Relaxed structures from a DFT study of these cases:
- Cu (Fm-3m)
- pseudomorphic Cu on Ir(110)

They can include metastable forms and reference structures, such as a clean host or a free molecule. Learned potentials proposed many of the starting structures, and made any amorphous part.

Whole layers (CuIr11), relaxed in r2SCAN+rVV10 with the first 3 atoms held:
12
Lattice="2.7111 0 0 0 3.834 0 0 0 35.6" pbc="T T F"
Ir 0 0 2
Ir 1.355 1.917 3.355
Ir 0 0 4.711
Ir 1.355 1.917 6.075
Ir 0 0 7.399
Ir 1.355 1.917 8.775
Ir 0 0 10.125
Ir 1.355 1.917 11.474
Ir 0 0 12.833
Ir 1.355 1.917 14.165
Ir 0 0 15.525
Cu 1.355 1.917 16.703

Whole layers (CuIr11), relaxed in PBEsol with the first 3 atoms held:
12
Lattice="2.7085 0 0 0 3.8304 0 0 0 35.5665" pbc="T T F"
Ir 0 0 1.998
Ir 1.354 1.915 3.352
Ir 0 0 4.707
Ir 1.354 1.915 6.065
Ir 0 0 7.391
Ir 1.354 1.915 8.764
Ir 0 0 10.112
Ir 1.354 1.915 11.461
Ir 0 0 12.818
Ir 1.354 1.915 14.149
Ir 0 0 15.506
Cu 1.354 1.915 16.684

Whole layers (CuIr11), relaxed in rev-vdW-DF2 with the first 3 atoms held:
12
Lattice="2.7288 0 0 0 3.8591 0 0 0 35.8332" pbc="T T F"
Ir 0 0 2.013
Ir 1.364 1.93 3.377
Ir 0 0 4.742
Ir 1.364 1.93 6.113
Ir 0 0 7.446
Ir 1.364 1.93 8.83
Ir 0 0 10.187
Ir 1.364 1.93 11.545
Ir 0 0 12.911
Ir 1.364 1.93 14.256
Ir 0 0 15.618
Cu 1.364 1.93 16.826

Whole layers (CuIr11), relaxed in RPBE with the first 3 atoms held:
12
Lattice="2.7481 0 0 0 3.8864 0 0 0 36.0866" pbc="T T F"
Ir 0 0 2.027
Ir 1.374 1.943 3.401
Ir 0 0 4.775
Ir 1.374 1.943 6.157
Ir 0 0 7.498
Ir 1.375 1.943 8.893
Ir 0.001 0 10.26
Ir 1.375 1.943 11.627
Ir 0.001 0 13.001
Ir 1.375 1.943 14.358
Ir 0.002 0 15.726
Cu 1.376 1.943 16.959

Whole layers (Cu2Ir11), relaxed in PBEsol with the first 3 atoms held:
13
Lattice="2.7085 0 0 0 3.8304 0 0 0 35.5665" pbc="T T F"
Ir 0 0 1.998
Ir 1.354 1.915 3.352
Ir 0 0 4.707
Ir 1.354 1.915 6.069
Ir 0 0 7.38
Ir 1.354 1.915 8.762
Ir 0 0 10.11
Ir 1.354 1.915 11.442
Ir 2.708 0 12.822
Ir 1.354 1.915 14.185
Ir 2.708 0 15.471
Cu 1.356 1.915 16.839
Cu 0.006 0 17.897

Whole layers (Cu2Ir11), relaxed in rev-vdW-DF2 with the first 3 atoms held:
13
Lattice="2.7288 0 0 0 3.8591 0 0 0 35.8332" pbc="T T F"
Ir 0 0 2.013
Ir 1.364 1.93 3.377
Ir 0 0 4.742
Ir 1.364 1.93 6.116
Ir 0 0 7.435
Ir 1.365 1.93 8.829
Ir 0 0 10.186
Ir 1.365 1.93 11.528
Ir 2.729 0 12.92
Ir 1.363 1.93 14.292
Ir 2.727 0 15.59
Cu 1.366 1.93 16.973
Cu 0.009 0 18.053

Whole layers (Cu2Ir11), relaxed in RPBE with the first 3 atoms held:
13
Lattice="2.7481 0 0 0 3.8864 0 0 0 36.0866" pbc="T T F"
Ir 0 0 2.027
Ir 1.374 1.943 3.401
Ir 0 0 4.775
Ir 1.374 1.943 6.161
Ir 0 0 7.487
Ir 1.374 1.943 8.892
Ir 0 0 10.26
Ir 1.374 1.943 11.609
Ir 0 0 13.012
Ir 1.374 1.943 14.393
Ir 0 0 15.701
Cu 1.375 1.943 17.099
Cu 0.002 0 18.204

Whole layers (Cu2Ir11), relaxed in r2SCAN+rVV10 with the first 3 atoms held:
13
Lattice="2.7111 0 0 0 3.834 0 0 0 35.6" pbc="T T F"
Ir 0 0 2
Ir 1.355 1.917 3.355
Ir 0 0 4.711
Ir 1.354 1.917 6.079
Ir 2.709 0 7.387
Ir 1.353 1.917 8.773
Ir 2.708 0 10.123
Ir 1.352 1.917 11.455
Ir 2.707 0 12.839
Ir 1.351 1.917 14.204
Ir 2.706 0 15.494
Cu 1.35 1.917 16.862
Cu 2.705 0 17.92

Whole layers (Cu2Ir11), relaxed in r2SCAN+rVV10 with the first 3 atoms held:
13
Lattice="2.7111 0 0 0 3.834 0 0 0 35.6" pbc="T T F"
Ir 0 0 2
Ir 1.355 1.917 3.355
Ir 0 0 4.711
Ir 1.355 1.917 6.078
Ir 0 0 7.39
Ir 1.355 1.917 8.775
Ir 0 0 10.126
Ir 1.355 1.917 11.453
Ir 0 0 12.855
Ir 1.355 1.917 14.166
Ir 0 0 15.552
Cu 1.355 1.917 16.682
Cu 1.355 0 17.933

Whole layers (Cu2Ir11), relaxed in r2SCAN+rVV10 with the first 3 atoms held:
13
Lattice="2.7111 0 0 0 3.834 0 0 0 35.6" pbc="T T F"
Ir 0 0 2
Ir 1.355 1.917 3.355
Ir 0 0 4.711
Ir 1.355 1.917 6.079
Ir 0 0 7.386
Ir 1.355 1.917 8.776
Ir 0 0 10.116
Ir 1.355 1.917 11.459
Ir 0 0 12.839
Ir 1.355 1.917 14.204
Ir 0 0 15.474
Cu 0 1.917 17.104
Cu 1.355 0 17.684

Whole layers (Cu2Ir11), relaxed in r2SCAN+rVV10 with the first 3 atoms held:
13
Lattice="2.7111 0 0 0 3.834 0 0 0 35.6" pbc="T T F"
Ir 0 0 2
Ir 1.355 1.917 3.355
Ir 0 0 4.711
Ir 1.355 1.917 6.08
Ir 0 0 7.389
Ir 1.355 1.917 8.775
Ir 0 0 10.123
Ir 1.355 1.917 11.463
Ir 0 0 12.831
Ir 1.355 1.917 14.215
Ir 0 0 15.459
Cu 0 1.917 16.945
Cu 0 0 18.175

Whole layers (Cu3Ir11), relaxed in PBEsol with the first 3 atoms held:
14
Lattice="2.7085 0 0 0 3.8304 0 0 0 35.5665" pbc="T T F"
Ir 0 0 1.998
Ir 1.354 1.915 3.352
Ir 0 0 4.707
Ir 1.355 1.915 6.063
Ir 0 0 7.389
Ir 1.355 1.915 8.758
Ir 0.001 0 10.109
Ir 1.355 1.915 11.455
Ir 0.001 0 12.811
Ir 1.355 1.915 14.172
Ir 0.001 0 15.491
Cu 1.355 1.915 16.761
Cu 0.002 0 18.07
Cu 1.356 1.915 19.095

Whole layers (Cu3Ir11), relaxed in rev-vdW-DF2 with the first 3 atoms held:
14
Lattice="2.7288 0 0 0 3.8591 0 0 0 35.8332" pbc="T T F"
Ir 0 0 2.013
Ir 1.364 1.93 3.377
Ir 0 0 4.742
Ir 1.365 1.93 6.111
Ir 0 0 7.445
Ir 1.365 1.93 8.824
Ir 0.001 0 10.185
Ir 1.365 1.93 11.541
Ir 0 0 12.907
Ir 1.365 1.93 14.278
Ir 2.729 0 15.608
Cu 1.362 1.93 16.898
Cu 2.719 0 18.214
Cu 1.352 1.93 19.269

Whole layers (Cu3Ir11), relaxed in RPBE with the first 3 atoms held:
14
Lattice="2.7481 0 0 0 3.8864 0 0 0 36.0866" pbc="T T F"
Ir 0 0 2.027
Ir 1.374 1.943 3.401
Ir 0 0 4.775
Ir 1.373 1.943 6.156
Ir 2.747 0 7.497
Ir 1.372 1.943 8.888
Ir 2.746 0 10.258
Ir 1.371 1.943 11.623
Ir 2.745 0 12.999
Ir 1.371 1.943 14.382
Ir 2.745 0 15.717
Cu 1.371 1.943 17.038
Cu 2.745 0 18.369
Cu 1.371 1.943 19.468

Whole layers (Cu3Ir11), relaxed in r2SCAN+rVV10 with the first 3 atoms held:
14
Lattice="2.7111 0 0 0 3.834 0 0 0 35.6" pbc="T T F"
Ir 0 0 2
Ir 1.355 1.917 3.355
Ir 0 0 4.711
Ir 1.356 1.917 6.073
Ir 0.001 0 7.396
Ir 1.357 1.917 8.769
Ir 0.002 0 10.124
Ir 1.358 1.917 11.463
Ir 0.003 0 12.843
Ir 1.359 1.917 14.161
Ir 0.004 0 15.529
Cu 1.359 1.917 16.703
Cu 1.36 0 18.077
Cu 0.004 1.917 18.808

Whole layers (Cu3Ir11), relaxed in r2SCAN+rVV10 with the first 3 atoms held:
14
Lattice="2.7111 0 0 0 3.834 0 0 0 35.6" pbc="T T F"
Ir 0 0 2
Ir 1.355 1.917 3.355
Ir 0 0 4.711
Ir 1.355 1.917 6.075
Ir 0 0 7.397
Ir 1.355 1.917 8.773
Ir 0 0 10.126
Ir 1.355 1.917 11.468
Ir 0 0 12.847
Ir 1.355 1.917 14.164
Ir 0 0 15.543
Cu 1.355 1.917 16.705
Cu 1.355 0 17.98
Cu 1.355 1.917 19.285

Whole layers (Cu3Ir11), relaxed in r2SCAN+rVV10 with the first 3 atoms held:
14
Lattice="2.7111 0 0 0 3.834 0 0 0 35.6" pbc="T T F"
Ir 0 0 2
Ir 1.355 1.917 3.355
Ir 0 0 4.711
Ir 1.355 1.917 6.076
Ir 0 0 7.392
Ir 1.355 1.917 8.776
Ir 0 0 10.115
Ir 1.355 1.917 11.47
Ir 0 0 12.828
Ir 1.355 1.917 14.196
Ir 0 0 15.467
Cu 0 1.917 17.109
Cu 1.355 0 17.744
Cu 1.355 1.917 19.174

Whole layers (Cu3Ir11), relaxed in r2SCAN+rVV10 with the first 3 atoms held:
14
Lattice="2.7111 0 0 0 3.834 0 0 0 35.6" pbc="T T F"
Ir 0 0 2
Ir 1.355 1.917 3.355
Ir 0 0 4.711
Ir 1.356 1.917 6.073
Ir 0.001 0 7.397
Ir 1.356 1.917 8.768
Ir 0.001 0 10.121
Ir 1.356 1.917 11.467
Ir 0.001 0 12.825
Ir 1.356 1.917 14.188
Ir 0.001 0 15.511
Cu 1.355 1.917 16.781
Cu 2.704 0 18.088
Cu 1.346 1.917 19.113

Whole layers (Cu3Ir11), relaxed in r2SCAN+rVV10 with the first 3 atoms held:
14
Lattice="2.7111 0 0 0 3.834 0 0 0 35.6" pbc="T T F"
Ir 0 0 2
Ir 1.355 1.917 3.355
Ir 0 0 4.711
Ir 1.355 1.917 6.076
Ir 0 0 7.395
Ir 1.355 1.917 8.775
Ir 0 0 10.119
Ir 1.355 1.917 11.473
Ir 0 0 12.814
Ir 1.355 1.917 14.212
Ir 0 0 15.451
Cu 0 1.917 16.98
Cu 0 0 18.357
Cu 1.355 1.917 19.028

Whole layers (Cu3Ir11), relaxed in r2SCAN+rVV10 with the first 3 atoms held:
14
Lattice="2.7111 0 0 0 3.834 0 0 0 35.6" pbc="T T F"
Ir 0 0 2
Ir 1.355 1.917 3.355
Ir 0 0 4.711
Ir 1.355 1.917 6.076
Ir 0 0 7.394
Ir 1.355 1.917 8.776
Ir 0 0 10.115
Ir 1.355 1.917 11.473
Ir 0 0 12.817
Ir 1.355 1.917 14.214
Ir 0 0 15.463
Cu 0 1.917 16.981
Cu 0 0 18.22
Cu 0 1.917 19.518

Whole layers (CuIr11, net moment 0.4 μB), relaxed in r2SCAN+rVV10 with the first 3 atoms held:
12
Lattice="2.7111 0 0 0 3.834 0 0 0 35.6" pbc="T T F"
Ir 0 0 2
Ir 1.355 1.917 3.355
Ir 0 0 4.711
Ir 1.355 1.917 6.066
Ir 0 0 7.407
Ir 1.355 1.917 8.75
Ir 0 0 10.116
Ir 1.355 1.917 11.491
Ir 0 0 12.852
Ir 1.355 1.917 14.172
Cu 0 0 15.558
Ir 1.355 1.917 16.632

Whole layers (CuIr11), relaxed in PBEsol with the first 3 atoms held:
12
Lattice="2.7085 0 0 0 3.8304 0 0 0 35.5665" pbc="T T F"
Ir 0 0 1.998
Ir 1.354 1.915 3.352
Ir 0 0 4.707
Ir 1.354 1.915 6.056
Ir 0 0 7.397
Ir 1.354 1.915 8.742
Ir 0 0 10.103
Ir 1.354 1.915 11.476
Ir 0 0 12.835
Ir 1.354 1.915 14.151
Cu 0 0 15.538
Ir 1.354 1.915 16.612

Whole layers (CuIr11), relaxed in rev-vdW-DF2 with the first 3 atoms held:
12
Lattice="2.7288 0 0 0 3.8591 0 0 0 35.8332" pbc="T T F"
Ir 0 0 2.013
Ir 1.364 1.93 3.377
Ir 0 0 4.742
Ir 1.364 1.93 6.104
Ir 0 0 7.453
Ir 1.364 1.93 8.809
Ir 0 0 10.179
Ir 1.364 1.93 11.565
Ir 0 0 12.933
Ir 1.364 1.93 14.26
Cu 0 0 15.662
Ir 1.364 1.93 16.744

Whole layers (CuIr11), relaxed in RPBE with the first 3 atoms held:
12
Lattice="2.7481 0 0 0 3.8864 0 0 0 36.0866" pbc="T T F"
Ir 0 0 2.027
Ir 1.374 1.943 3.401
Ir 0 0 4.775
Ir 1.374 1.943 6.148
Ir 0 0 7.505
Ir 1.375 1.943 8.869
Ir 0.001 0 10.25
Ir 1.375 1.943 11.647
Ir 0.001 0 13.02
Ir 1.376 1.943 14.361
Cu 0.003 0 15.778
Ir 1.377 1.943 16.865
